Relaxed structures from a DFT study of the aqueous cleavage of the Ge-Si bond of Ge(OH)2F-SiH3 (a cluster model of SiGe) by HF2⁻; 3 further explicit waters

They can include metastable forms and fragments. Learned potentials proposed many of the starting structures.

The reactants' complex (3 F, 1 Ge, 12 H, 5 O and 1 Si atoms, charge -1, singlet), relaxed in B3LYP-D4 in a continuum of water:
22
pbc="F F F"
O 2.394 -0.804 -0.356
Ge 1.021 -1.048 0.758
O 0.515 0.583 1.298
F 1.988 -1.611 2.174
Si -0.625 -2.73 0.325
F -0.684 -0.509 -1.556
F -2.567 0.64 -0.955
O 1.182 2.747 -0.247
O -2.149 0.816 1.675
O 1.458 0.898 -2.323
H 2.158 -0.214 -1.116
H -1.658 0.087 -1.254
H -1.971 -2.134 0.429
H -0.448 -3.76 1.379
H -0.357 -3.322 -1.002
H -2.408 0.808 0.722
H 0.971 1.995 0.36
H 2.015 3.111 0.087
H -2.386 1.698 1.997
H -0.461 0.657 1.485
H 1.412 1.659 -1.7
H 0.6 0.434 -2.181

The products' complex (3 F, 1 Ge, 12 H, 5 O and 1 Si atoms, charge -1, singlet), relaxed in B3LYP-D4 in a continuum of water:
22
pbc="F F F"
O -0.465 1.899 0.379
Ge 0.988 2.037 -0.628
O 2.434 0.981 -0.527
F 0.994 3.315 -1.876
Si 0.266 -0.671 2.471
F 1.72 3.24 0.558
F 0.319 0.882 -1.933
O 0.677 -1.783 -1.832
O -1.748 -2.311 -0.671
O -2.54 0.294 -0.358
H -1.186 -0.382 2.515
H -1.611 -2.738 0.188
H 1.037 0.522 2.894
H 0.56 -1.787 3.408
H 0.666 -1.076 1.105
H 0.609 -0.803 -1.868
H 1.414 -1.955 -1.225
H -0.84 -2.196 -1.05
H -1.153 1.285 0.015
H -2.923 0.546 -1.212
H 3.06 1.355 0.114
H -2.278 -0.655 -0.468

An intermediate (3 F, 1 Ge, 12 H, 5 O and 1 Si atoms, charge -1, singlet), relaxed in B3LYP-D4 in a continuum of water:
22
pbc="F F F"
O 1.348 -0.117 0.843
Ge -0.304 -0.896 0.923
O -1.572 -0.032 -0.065
F -0.719 0.239 2.35
Si -0.702 -2.981 2.015
F 0.183 -1.891 -0.706
F 1.803 1.987 -2.412
O 1.256 2.396 -0.127
O 0.723 -0.531 -3.007
O -1.424 2.678 -0.146
H 1.883 -0.58 0.178
H -1.587 -0.392 -0.966
H -1.14 -2.776 3.417
H -1.753 -3.705 1.258
H 0.559 -3.761 1.989
H 1.564 2.185 -1.405
H 0.283 2.607 -0.097
H 1.322 1.498 0.3
H 1.096 0.337 -2.759
H 0.552 -0.994 -2.159
H -1.559 1.697 -0.093
H -1.811 3.033 0.669

An intermediate (3 F, 1 Ge, 12 H, 5 O and 1 Si atoms, charge -1, singlet), relaxed in B3LYP-D4 in a continuum of water:
22
pbc="F F F"
O -0.303 0.786 1.993
Ge 0.096 -0.877 1.197
O -1.305 -0.334 -0.438
F -1.452 -1.556 1.909
Si 2.002 -0.209 -0.107
F 0.209 -2.614 0.313
F 1.039 -1.538 2.656
O -0.076 3.121 0.722
O -1.194 -2.653 -1.922
O -0.628 1.966 -1.667
H -1.119 0.735 2.514
H -1.385 -1.068 -1.094
H 1.713 -0.324 -1.559
H 2.416 1.191 0.179
H 3.144 -1.106 0.215
H 0.84 3.416 0.836
H -0.357 2.473 -0.857
H -0.652 -2.848 -1.12
H -1.039 0.479 -0.949
H -1.981 -3.213 -1.84
H -0.139 2.265 1.232
H 0.171 1.907 -2.213

An intermediate (3 F, 1 Ge, 12 H, 5 O and 1 Si atoms, charge -1, singlet), relaxed in B3LYP-D4 in a continuum of water:
22
pbc="F F F"
O 1.237 -1.849 0.389
Ge 2.666 -0.865 0.085
O 1.769 0.87 0.147
F 3.635 -0.26 1.443
Si -3.19 0.155 -1.368
F 3.109 -0.401 -1.571
F 3.749 -2.305 -0.047
O -1.091 -0.637 1.127
O -0.007 1.233 -1.691
O 0.38 1.322 2.296
H 0.417 -1.343 0.622
H 1.068 1 -0.586
H -4.214 -0.788 -0.748
H -3.344 -0.3 -2.814
H -4.07 1.396 -1.442
H -1.621 -0.32 0.337
H -1.678 -1.248 1.599
H 0.248 0.788 -2.515
H -0.895 0.838 -1.454
H -0.268 0.618 2.045
H 1.308 1.082 1.028
H 0.793 1.015 3.118
